Relaxed structures: monolayer GaS on AuAl2(111)

The learned potential PET-MAD placed the sheet on the contact. DFT then relaxed the sheet and the contact's outer planes.

The sheet on a slab of the contact (Al18Au9Ga8S8), relaxed in r2SCAN+rVV10:
43
Lattice="7.1519 0 0 -3.5759 6.1937 0 0 0 30.1484" pbc="T T F"
Al 2.384 0 6.773
Al -1.192 2.065 6.773
Al 2.384 4.129 6.773
Au 0 0 7.611
Au 3.576 2.065 7.611
Au 0 4.129 7.611
Al 4.768 0 8.608
Al 1.192 2.065 8.608
Al -2.384 4.129 8.608
Al 0 0 10.224
Al 3.576 2.065 10.224
Al 0 4.129 10.224
Au 4.768 0 11.22
Au 1.192 2.065 11.22
Au -2.384 4.129 11.22
Al 2.384 0 12.209
Al -1.192 2.065 12.209
Al 2.384 4.129 12.209
Al 4.768 0 13.835
Al 1.192 2.065 13.835
Al -2.384 4.129 13.835
Au 2.398 0.022 14.819
Au 5.934 2.065 14.82
Au 2.396 4.106 14.819
Al 0 -0.001 15.598
Al -0.001 4.129 15.611
Al 3.575 2.064 15.771
S 3.56 2.055 18.58
S -1.818 5.139 18.65
S 0 2.048 18.651
S 1.767 5.168 18.65
Ga 1.774 3.098 19.712
Ga 5.356 3.078 19.712
Ga -0.029 6.18 19.712
Ga 3.559 6.183 19.748
Ga 3.545 0.002 22.152
Ga 1.788 3.092 22.152
Ga 5.343 3.069 22.152
Ga 3.559 6.183 22.172
S -0.006 2.061 23.226
S 3.559 2.054 23.247
S -1.805 5.138 23.226
S 1.759 5.158 23.226

The sheet on a slab of the contact (Al24Au12Ga8S8), relaxed in r2SCAN+rVV10:
52
Lattice="7.1519 0 0 -3.5759 6.1937 0 0 0 33.7208" pbc="T T F"
Al 4.768 0 6.945
Al 1.192 2.065 6.945
Al -2.384 4.129 6.945
Au 2.384 0 7.746
Au -1.192 2.065 7.746
Au 2.384 4.129 7.746
Al 0 0 8.705
Al 3.576 2.065 8.705
Al 0 4.129 8.705
Al 2.384 0 10.345
Al -1.192 2.065 10.345
Al 2.384 4.129 10.345
Au 0 0 11.331
Au 3.576 2.065 11.331
Au 0 4.129 11.331
Al 4.768 0 12.254
Al 1.192 2.065 12.254
Al -2.384 4.129 12.254
Al 0 0 13.92
Al 3.576 2.065 13.92
Al 0 4.129 13.92
Au 4.768 0 14.851
Au 1.192 2.065 14.851
Au -2.384 4.129 14.851
Al 2.384 0 15.804
Al -1.192 2.065 15.804
Al 2.384 4.129 15.804
Al 4.768 0 17.479
Al 1.192 2.065 17.479
Al -2.384 4.129 17.479
Au -1.177 2.088 18.4
Au 2.355 4.13 18.402
Au -1.178 6.168 18.401
Al 0 0.001 19.141
Al 3.577 2.065 19.13
Al -0.001 4.128 19.335
S -0.019 4.107 22.012
S 1.762 1.026 22.097
S 5.329 0.996 22.096
S 3.573 4.098 22.098
Ga -0.034 2.035 23.16
Ga 3.555 2.039 23.201
Ga 1.78 5.131 23.16
Ga -1.807 5.151 23.16
Ga 3.554 2.039 25.623
Ga -0.038 2.055 25.6
Ga -1.789 5.145 25.6
Ga 1.764 5.116 25.6
S 1.752 1.017 26.673
S 5.341 0.991 26.673
S -0.021 4.105 26.698
S 3.57 4.111 26.672
